Relaxed structures: P6/mmm LaGa2(0001) on P43212 SiO2(100)

4 cells of LaGa2(0001) on 1 of SiO2(100), with [1-100] along [010]; the film is strained by +1.3% and +0.3% in the plane and −0.9% along its normal. The learned potential PET-MAD placed the film on the substrate, for up to three pairs of terminations. DFT then relaxed up to 6 Å on each side of the interface, with the rest of the substrate held and the rest of the film rigid, and the same atoms of each slab alone.

The interface (24 Ga, 12 La, 60 O and 30 Si atoms), relaxed in r2SCAN+rVV10:
126
Lattice="7.5179 0 0 0 8.595 0 0 0 43.2" pbc="T T F"
O 1.746 5.461 6.643
O 6.848 4.099 6.958
O 4.313 3.102 7.082
O 6.263 0.838 7.231
Si 3.008 2.274 7.471
O 1.6 2.917 7.468
Si 0.925 4.5 7.484
Si 5.441 4.102 7.608
O 3.165 0.785 7.88
Si 6.784 0.25 8.561
O 4.909 5.172 8.601
O 0.836 8.269 8.667
O 0.649 4.699 9.078
O 3.238 7.124 9.122
Si 2.357 8.466 9.051
O 5.908 7.562 9.196
Si 4.71 6.573 9.498
O 6.763 1.399 9.753
O 2.578 0.732 10.408
Si 0.804 4.277 10.621
O 2.097 3.292 10.787
O 4.579 2.41 10.886
Si 6.193 2.159 11.023
O 4.678 6.044 11.015
O 6.941 3.594 11.12
Si 3.033 2.043 11.242
O 1.006 5.618 11.478
O 6.575 1.347 12.352
Si 4.401 6.446 12.557
O 2.878 1.724 12.805
Si 1.319 6.456 12.816
O 2.869 6.871 12.796
O 5.306 7.718 12.94
O 0.436 7.793 12.858
Si 6.617 0.01 13.235
O 4.783 5.174 13.462
O 1.024 5.569 14.128
Si 2.858 2.139 14.356
O 1.547 3.026 14.65
O 4.195 2.951 14.732
O 6.638 0.425 14.785
O 6.628 3.872 14.794
Si 5.078 4.288 14.774
Si 0.642 4.298 15.033
O 2.817 0.802 15.238
O 4.701 5.1 16.111
Si 6.876 0 16.316
O 0.88 4.723 16.564
O 3.323 7.248 16.617
O 0.89 8.17 16.555
Si 2.44 8.585 16.575
O 5.971 7.323 16.699
Si 4.659 6.437 16.993
O 6.494 1.272 17.221
O 2.735 0.877 17.887
Si 0.9 4.307 18.114
O 2.212 3.421 18.409
Si 6.199 2.158 18.533
O 7.082 3.495 18.491
O 4.639 6.021 18.544
O 4.649 2.574 18.553
Si 3.117 2.149 18.792
O 0.942 5.644 18.997
O 6.542 1.294 19.846
Si 4.433 6.378 20.099
O 2.814 1.767 20.31
O 2.905 6.801 20.346
Si 1.345 6.412 20.363
O 0.503 7.781 20.353
O 5.387 7.599 20.558
Si 6.675 8.565 20.738
O 4.768 5.042 20.95
O 1.012 5.553 21.693
Si 2.883 2.079 21.877
O 6.74 3.711 22.125
O 4.331 2.731 22.22
Si 5.188 4.094 22.176
O 6.802 0.484 22.262
O 1.738 3.097 22.365
O 2.686 0.652 22.576
Si 0.661 4.277 22.641
O 4.906 4.866 23.599
O 3.193 6.913 23.606
Si 6.903 0.025 23.788
O 5.842 7.383 24.024
Si 2.629 8.458 24.011
O 0.618 4.61 24.214
O 0.914 8.097 24.187
Si 4.545 6.303 24.372
O 6.572 1.202 24.853
La 1.255 6.02 25.924
La 1.161 1.714 26.134
La 5.205 3.853 26.074
La 5.024 8.413 26.357
Ga 2.587 4.004 28.041
Ga 0.063 3.952 28.235
Ga 6.293 6.09 28.165
Ga 2.524 8.254 28.23
Ga 3.785 1.866 28.304
Ga 0.036 8.249 28.335
Ga 6.321 1.818 28.535
Ga 3.784 6.111 28.526
La 1.326 1.82 30.539
La 5.056 3.972 30.533
La 1.272 6.1 30.521
La 5.058 8.259 30.561
Ga 3.807 1.816 32.746
Ga 6.308 1.814 32.748
Ga 0.048 3.965 32.746
Ga 2.549 3.963 32.748
Ga 3.807 6.114 32.746
Ga 6.308 6.112 32.748
Ga 0.048 8.263 32.746
Ga 2.549 8.26 32.748
La 1.304 1.816 34.903
La 5.063 3.964 34.903
La 1.304 6.113 34.903
La 5.063 8.262 34.903
Ga 3.806 1.807 36.756
Ga 6.309 1.807 36.755
Ga 0.047 3.956 36.756
Ga 2.55 3.956 36.755
Ga 3.806 6.105 36.756
Ga 6.309 6.105 36.755
Ga 0.047 8.254 36.756
Ga 2.55 8.254 36.755

The slab of P43212 SiO2(100) alone (60 O and 30 Si atoms), relaxed in r2SCAN+rVV10:
90
Lattice="7.5179 0 0 0 8.595 0 0 0 32" pbc="T T F"
O 1.746 5.461 6.965
O 6.848 4.099 7.28
O 4.313 3.102 7.404
O 6.263 0.838 7.553
Si 3.008 2.274 7.793
O 1.6 2.917 7.79
Si 0.925 4.5 7.807
Si 5.441 4.102 7.93
O 3.165 0.785 8.202
Si 6.784 0.25 8.883
O 4.909 5.172 8.923
O 0.836 8.269 8.989
O 0.649 4.699 9.4
O 3.238 7.124 9.444
Si 2.357 8.466 9.373
O 5.908 7.562 9.518
Si 4.71 6.573 9.82
O 6.763 1.399 10.075
O 2.578 0.732 10.73
Si 0.804 4.277 10.943
O 2.097 3.292 11.109
O 4.579 2.41 11.208
Si 6.193 2.159 11.345
O 4.678 6.044 11.337
O 6.941 3.594 11.442
Si 3.033 2.043 11.564
O 1.006 5.618 11.8
O 6.575 1.347 12.674
Si 4.401 6.446 12.879
O 2.878 1.724 13.127
Si 1.319 6.456 13.138
O 2.869 6.871 13.118
O 0.436 7.793 13.18
O 5.306 7.718 13.262
Si 6.617 0.01 13.557
O 4.783 5.174 13.784
O 1.024 5.569 14.45
Si 2.858 2.139 14.678
O 1.547 3.026 14.972
O 6.638 0.425 15.107
O 4.195 2.951 15.054
O 6.628 3.872 15.116
Si 5.078 4.288 15.096
Si 0.642 4.298 15.355
O 2.817 0.802 15.56
O 4.701 5.1 16.433
Si 6.876 0 16.638
O 0.88 4.723 16.887
O 3.323 7.248 16.939
O 0.89 8.17 16.877
Si 2.44 8.585 16.897
O 5.971 7.323 17.021
Si 4.659 6.437 17.316
O 6.494 1.272 17.543
O 2.735 0.877 18.209
Si 0.9 4.307 18.437
O 2.212 3.421 18.731
O 7.082 3.495 18.813
Si 6.199 2.158 18.855
O 4.649 2.574 18.875
O 4.639 6.021 18.866
Si 3.117 2.149 19.114
O 0.942 5.644 19.319
O 6.549 1.247 20.153
Si 4.533 6.249 20.467
Si 1.358 6.381 20.644
O 2.826 1.938 20.735
O 0.609 7.805 20.756
O 2.966 6.561 20.853
O 5.443 7.528 20.888
Si 6.71 8.544 21.107
O 5.031 4.963 21.344
O 0.658 5.241 21.523
Si 2.814 2.164 22.371
O 6.778 0.417 22.626
O 4.316 2.821 22.723
Si 5.199 4.194 22.791
O 2.449 0.623 22.961
O 1.775 3.368 22.954
Si 0.811 4.73 23.005
O 6.761 4.238 23.322
O 1.43 6.228 23.611
O 4.387 5.202 23.864
Si 1.893 7.882 23.885
Si 6.67 0.295 24.275
Si 4.574 6.691 24.332
O 5.999 7.281 24.367
O 3.305 7.535 24.688
O 0.699 8.493 24.737
O 5.867 1.349 25.025

The strained slab of P6/mmm LaGa2(0001) alone (24 Ga and 12 La atoms), relaxed in r2SCAN+rVV10:
36
Lattice="7.5179 0 0 0 8.595 0 0 0 24" pbc="T T F"
La 1.375 1.903 6.711
La 5.134 4.054 6.711
La 1.374 6.201 6.711
La 5.133 8.348 6.711
Ga 3.88 1.903 8.705
Ga 6.389 1.903 8.687
Ga 0.122 4.051 8.701
Ga 2.631 4.052 8.688
Ga 3.88 6.2 8.708
Ga 6.39 6.2 8.689
Ga 0.122 8.349 8.703
Ga 2.631 8.349 8.688
La 1.381 1.904 10.982
La 5.14 4.052 10.982
La 1.381 6.201 10.982
La 5.14 8.35 10.982
Ga 3.887 1.904 13.161
Ga 6.389 1.902 13.162
Ga 0.128 4.053 13.161
Ga 2.63 4.051 13.162
Ga 3.887 6.202 13.161
Ga 6.389 6.2 13.162
Ga 2.63 8.348 13.162
Ga 0.128 8.351 13.161
La 1.385 1.904 15.318
La 5.143 4.052 15.318
La 1.385 6.201 15.318
La 5.143 8.35 15.318
Ga 3.887 1.895 17.17
Ga 6.39 1.895 17.17
Ga 0.128 4.044 17.17
Ga 2.631 4.044 17.17
Ga 3.887 6.193 17.17
Ga 6.39 6.193 17.17
Ga 0.128 8.342 17.17
Ga 2.631 8.342 17.17

The interface (24 Ga, 12 La, 60 O and 30 Si atoms), relaxed in r2SCAN+rVV10:
126
Lattice="7.5179 0 0 0 8.595 0 0 0 43.2" pbc="T T F"
O 5.425 8.326 6.638
O 2.884 1.712 6.862
O 6.811 2.144 7.046
O 0.409 8.173 7.217
Si 6.629 0.675 7.424
Si 4.539 7.324 7.459
O 2.97 7.532 7.557
O 5.07 5.899 7.836
Si 1.45 7.311 7.975
Si 2.995 2.366 8.257
O 1.241 5.816 8.43
O 4.224 3.443 8.467
O 1.683 3.193 8.813
O 6.755 4.187 8.844
Si 5.223 4.587 8.863
O 6.209 0.15 8.995
Si 0.768 4.413 9.2
O 3.239 1.221 9.472
O 1.117 8.314 10.088
O 4.828 5.206 10.294
Si 6.958 0.003 10.44
Si 2.688 0.225 10.571
O 3.623 7.482 10.602
O 0.91 4.816 10.755
O 6.284 7.283 11.124
Si 4.832 6.528 11.195
O 6.717 1.27 11.398
O 2.735 0.877 12.043
Si 0.9 4.307 12.271
O 2.212 3.421 12.565
O 7.082 3.495 12.647
Si 6.199 2.158 12.689
O 4.649 2.574 12.709
O 4.639 6.021 12.7
Si 3.117 2.149 12.948
O 0.942 5.644 13.153
O 6.575 1.347 14.025
Si 4.401 6.446 14.231
O 2.878 1.724 14.479
Si 1.319 6.456 14.49
O 2.869 6.871 14.47
O 0.436 7.793 14.532
O 5.306 7.718 14.614
Si 6.617 0.01 14.908
O 4.783 5.174 15.136
O 1.024 5.569 15.802
Si 2.858 2.139 16.029
O 1.547 3.026 16.324
O 4.195 2.951 16.406
Si 5.078 4.288 16.448
O 6.638 0.425 16.459
O 6.628 3.872 16.468
Si 0.642 4.298 16.707
O 2.817 0.802 16.912
O 4.701 5.1 17.784
Si 6.876 0 17.99
O 0.88 4.723 18.238
O 0.89 8.17 18.229
Si 2.44 8.585 18.249
O 3.323 7.248 18.291
O 5.971 7.323 18.372
Si 4.659 6.437 18.667
O 6.494 1.272 18.895
O 2.779 0.904 19.561
Si 1.006 4.258 19.762
O 2.436 3.507 19.914
O 4.63 6.031 20.206
Si 6.35 1.999 20.342
O 7.319 3.303 20.297
Si 3.195 2.189 20.456
O 4.792 2.422 20.472
O 1.007 5.702 20.488
O 6.76 1.046 21.602
Si 4.439 6.301 21.769
O 2.681 1.978 21.978
Si 1.364 6.187 21.974
O 2.9 6.648 22.123
O 5.32 7.554 22.257
O 0.44 7.421 22.409
O 4.893 4.917 22.46
Si 6.664 8.378 22.638
O 1.127 4.847 22.853
Si 2.792 2.06 23.568
O 6.524 3.379 23.82
Si 5.124 4.347 23.978
O 3.969 3.1 24.108
O 6.639 0.12 24.224
O 3.058 0.649 24.236
Si 0.471 4.154 24.177
O 1.439 2.732 24.282
La 6.555 1.732 25.861
La 6.55 6.272 26.094
La 2.795 4.054 26.212
La 2.779 8.29 26.186
Ga 5.319 4.022 28.045
Ga 1.499 1.889 28.147
Ga 1.496 6.175 28.129
Ga 5.28 8.344 28.133
Ga 4.024 1.897 28.341
Ga 0.261 4.022 28.4
Ga 4.061 6.168 28.402
Ga 0.263 8.344 28.359
La 6.522 1.884 30.487
La 2.774 4.03 30.505
La 6.531 6.192 30.491
La 2.772 8.338 30.509
Ga 1.516 1.888 32.697
Ga 4.017 1.886 32.699
Ga 0.258 4.034 32.699
Ga 5.275 4.037 32.697
Ga 1.516 6.185 32.697
Ga 4.017 6.183 32.699
Ga 0.258 8.332 32.699
Ga 5.275 8.334 32.697
La 6.531 1.887 34.854
La 2.772 4.036 34.854
La 6.531 6.185 34.854
La 2.772 8.334 34.854
Ga 1.515 1.879 36.706
Ga 4.019 1.879 36.706
Ga 0.26 4.028 36.706
Ga 5.274 4.028 36.706
Ga 1.515 6.176 36.706
Ga 4.019 6.176 36.706
Ga 0.26 8.325 36.706
Ga 5.274 8.325 36.706

The slab of P43212 SiO2(100) alone (60 O and 30 Si atoms), relaxed in r2SCAN+rVV10:
90
Lattice="7.5179 0 0 0 8.595 0 0 0 30.72" pbc="T T F"
O 5.425 8.326 6.55
O 2.884 1.712 6.774
O 6.811 2.144 6.959
O 0.409 8.173 7.13
Si 6.629 0.675 7.336
Si 4.539 7.324 7.372
O 2.97 7.532 7.47
O 5.07 5.899 7.749
Si 1.45 7.311 7.888
Si 2.995 2.366 8.17
O 1.241 5.816 8.342
O 4.224 3.443 8.379
O 1.683 3.193 8.726
O 6.755 4.187 8.757
Si 5.223 4.587 8.775
O 6.209 0.15 8.908
Si 0.768 4.413 9.112
O 3.239 1.221 9.384
O 1.117 8.314 10
O 4.828 5.206 10.207
Si 6.958 0.003 10.352
Si 2.688 0.225 10.483
O 3.623 7.482 10.515
O 0.91 4.816 10.668
O 6.284 7.283 11.037
Si 4.832 6.528 11.108
O 6.717 1.27 11.31
O 2.735 0.877 11.955
Si 0.9 4.307 12.183
O 2.212 3.421 12.478
Si 6.199 2.158 12.601
O 4.649 2.574 12.622
O 7.082 3.495 12.559
O 4.639 6.021 12.612
Si 3.117 2.149 12.86
O 0.942 5.644 13.066
O 6.575 1.347 13.938
Si 4.401 6.446 14.144
O 2.878 1.724 14.392
Si 1.319 6.456 14.402
O 2.869 6.871 14.382
O 0.436 7.793 14.444
O 5.306 7.718 14.526
Si 6.617 0.01 14.821
O 4.783 5.174 15.049
O 1.024 5.569 15.714
Si 2.858 2.139 15.942
O 1.547 3.026 16.237
O 4.195 2.951 16.318
O 6.638 0.425 16.371
O 6.628 3.872 16.381
Si 5.078 4.288 16.36
Si 0.642 4.298 16.619
O 2.817 0.802 16.825
O 4.701 5.1 17.697
Si 6.876 0 17.902
O 0.89 8.17 18.141
O 0.88 4.723 18.151
O 3.323 7.248 18.203
Si 2.44 8.585 18.161
O 5.971 7.323 18.285
Si 4.659 6.437 18.58
O 6.494 1.272 18.808
O 2.976 0.904 19.438
Si 1.095 4.21 19.666
O 2.572 3.48 19.76
O 4.65 5.97 20.097
O 7.475 3.149 20.194
Si 6.547 1.826 20.305
Si 3.168 2.14 20.449
O 0.982 5.503 20.59
O 4.931 2.398 20.913
O 7.007 0.659 21.238
Si 4.481 6.215 21.691
O 2.431 1.958 21.849
O 2.932 6.467 21.983
Si 1.4 6.06 22.07
O 5.425 7.386 22.154
O 4.855 4.754 22.322
O 0.423 7.19 22.535
Si 5.151 3.223 22.573
Si 6.722 8.296 22.634
O 6.738 3.12 22.87
O 1.285 4.715 23.044
Si 0.711 3.286 23.345
Si 2.88 1.467 23.461
O 4.178 2.518 23.577
O 3.026 8.585 23.738
O 6.61 0.625 23.844
O 1.606 2.334 24.186

The interface (24 Ga, 12 La, 60 O and 30 Si atoms), relaxed in r2SCAN+rVV10:
126
Lattice="7.5179 0 0 0 8.595 0 0 0 44.8" pbc="T T F"
O 2.348 1.665 6.699
O 0.41 5.313 7.973
Si 2.654 2.172 8.114
O 3.995 3.246 8.223
O 1.506 2.927 9.005
Si 0.515 4.219 9.03
Si 5.073 3.916 9.091
O 3.174 1.014 9.226
O 6.528 3.381 9.238
O 4.623 5.135 9.987
O 1.015 8.225 10.145
Si 2.581 0.146 10.409
O 0.76 4.821 10.563
O 6.075 7.225 10.598
O 3.421 7.376 10.589
Si 7.081 8.412 10.647
Si 4.657 6.44 10.925
O 6.58 1.168 11.245
O 2.535 0.898 11.841
Si 0.853 4.331 12.056
O 4.608 2.451 12.373
O 2.177 3.458 12.406
Si 6.181 2.167 12.512
O 7.025 3.511 12.47
O 4.675 6.046 12.475
Si 3.041 2.143 12.732
O 0.898 5.668 12.953
O 6.575 1.347 13.82
Si 4.401 6.446 14.025
O 2.878 1.724 14.274
Si 1.319 6.456 14.284
O 2.869 6.871 14.264
O 0.436 7.793 14.326
O 5.306 7.718 14.408
Si 6.617 0.01 14.703
O 4.783 5.174 14.931
O 1.024 5.569 15.596
Si 2.858 2.139 15.824
O 1.547 3.026 16.119
O 4.195 2.951 16.2
Si 5.078 4.288 16.242
O 6.638 0.425 16.253
O 6.628 3.872 16.262
Si 0.642 4.298 16.501
O 2.817 0.802 16.707
O 4.701 5.1 17.579
Si 6.876 0 17.784
O 0.88 4.723 18.033
O 0.89 8.17 18.023
Si 2.44 8.585 18.043
O 3.323 7.248 18.085
O 5.971 7.323 18.167
Si 4.659 6.437 18.462
O 6.494 1.272 18.689
O 2.735 0.877 19.355
Si 0.9 4.307 19.583
O 2.212 3.421 19.878
Si 6.199 2.158 20.001
O 4.649 2.574 20.021
O 7.082 3.495 19.959
O 4.639 6.021 20.012
Si 3.117 2.149 20.26
O 0.942 5.644 20.466
O 6.508 1.342 21.347
Si 4.456 6.358 21.567
O 0.553 7.907 21.609
O 2.877 1.747 21.795
Si 1.311 6.485 21.803
O 2.912 6.71 21.844
O 5.411 7.599 21.975
Si 6.704 8.563 22.15
O 4.923 5.033 22.368
O 0.738 5.884 23.187
Si 2.869 2.369 23.281
O 1.923 3.655 23.388
Si 5.303 4.115 23.634
O 6.826 0.351 23.713
O 4.407 2.769 23.674
O 6.855 3.791 23.805
Si 0.79 4.564 24.229
O 2.31 1.214 24.258
O 3.441 7.416 24.558
O 4.821 4.991 24.96
Si 6.989 8.543 25.243
Si 2.632 0.073 25.387
Si 4.483 6.516 25.398
O 5.935 7.296 25.591
O 1.008 8.025 25.601
O 6.63 1.104 26.306
O 3.865 6.293 26.878
La 1.369 6.211 27.515
La 1.065 1.834 27.616
La 4.9 4.172 27.646
La 4.914 8.489 27.797
Ga 2.45 4.133 29.623
Ga 7.444 4.1 29.618
Ga 3.69 1.992 29.745
Ga 6.184 6.243 29.72
Ga 2.421 8.391 29.721
Ga 7.444 8.388 29.821
Ga 6.208 1.966 29.997
Ga 3.67 6.256 30.178
La 1.204 1.964 32.029
La 4.949 4.096 32.048
La 1.137 6.246 32.029
La 4.948 8.419 32.065
Ga 3.686 1.958 34.25
Ga 6.187 1.955 34.252
Ga 2.428 4.104 34.252
Ga 7.445 4.106 34.25
Ga 3.686 6.255 34.25
Ga 6.187 6.253 34.252
Ga 2.428 8.402 34.252
Ga 7.445 8.404 34.25
La 1.183 1.957 36.407
La 4.942 4.106 36.407
La 1.183 6.255 36.407
La 4.942 8.403 36.407
Ga 3.685 1.949 38.26
Ga 6.189 1.949 38.259
Ga 2.43 4.098 38.259
Ga 7.444 4.097 38.26
Ga 3.685 6.246 38.26
Ga 6.189 6.246 38.259
Ga 2.43 8.395 38.259
Ga 7.444 8.395 38.26

The slab of P43212 SiO2(100) alone (60 O and 30 Si atoms), relaxed in r2SCAN+rVV10:
90
Lattice="7.5179 0 0 0 8.595 0 0 0 33.6" pbc="T T F"
O 2.348 1.665 6.979
O 0.41 5.313 8.253
Si 2.654 2.172 8.394
O 3.995 3.246 8.503
O 1.506 2.927 9.285
Si 0.515 4.219 9.31
Si 5.073 3.916 9.372
O 3.174 1.014 9.506
O 6.528 3.381 9.518
O 4.623 5.135 10.267
O 1.015 8.225 10.426
Si 2.581 0.146 10.689
O 0.76 4.821 10.843
O 6.075 7.225 10.878
O 3.421 7.376 10.869
Si 7.081 8.412 10.927
Si 4.657 6.44 11.206
O 6.58 1.168 11.526
O 2.535 0.898 12.121
Si 0.853 4.331 12.336
O 4.608 2.451 12.654
O 2.177 3.458 12.686
Si 6.181 2.167 12.793
O 7.025 3.511 12.75
O 4.675 6.046 12.755
Si 3.041 2.143 13.012
O 0.898 5.668 13.233
O 6.575 1.347 14.1
Si 4.401 6.446 14.306
O 2.869 6.871 14.544
O 2.878 1.724 14.554
Si 1.319 6.456 14.565
O 0.436 7.793 14.607
O 5.306 7.718 14.688
Si 6.617 0.01 14.983
O 4.783 5.174 15.211
O 1.024 5.569 15.876
Si 2.858 2.139 16.104
O 1.547 3.026 16.399
O 6.638 0.425 16.533
O 4.195 2.951 16.48
O 6.628 3.872 16.543
Si 5.078 4.288 16.523
Si 0.642 4.298 16.781
O 2.817 0.802 16.987
O 4.701 5.1 17.859
Si 6.876 0 18.065
O 0.88 4.723 18.313
O 0.89 8.17 18.303
Si 2.44 8.585 18.323
O 3.323 7.248 18.365
O 5.971 7.323 18.447
Si 4.659 6.437 18.742
O 6.494 1.272 18.97
O 2.735 0.877 19.635
Si 0.9 4.307 19.863
O 2.212 3.421 20.158
O 7.082 3.495 20.239
Si 6.199 2.158 20.281
O 4.649 2.574 20.302
O 4.639 6.021 20.292
Si 3.117 2.149 20.54
O 0.942 5.644 20.746
O 6.704 1.471 21.63
Si 4.431 6.605 21.796
O 5.259 7.982 21.834
O 0.407 7.804 22.032
O 2.964 1.759 22.115
Si 1.283 6.481 22.06
O 2.846 6.782 22.058
Si 6.606 0.073 22.426
O 5.094 5.538 22.816
O 0.817 5.511 23.334
Si 2.798 2.333 23.617
O 1.251 2.898 23.626
Si 0.306 4.106 23.816
O 3.749 3.599 23.889
O 6.596 0.376 23.962
Si 4.911 4.66 24.161
O 6.355 3.861 24.258
O 3.93 7.598 24.314
O 2.939 1.31 24.811
O 1.23 7.879 25.075
Si 2.757 8.346 25.244
Si 7.318 0.143 25.448
O 4.726 5.482 25.522
Si 4.743 7.121 25.696
O 6.248 7.562 25.988
O 0.072 1.44 26.214
O 3.554 7.829 26.608
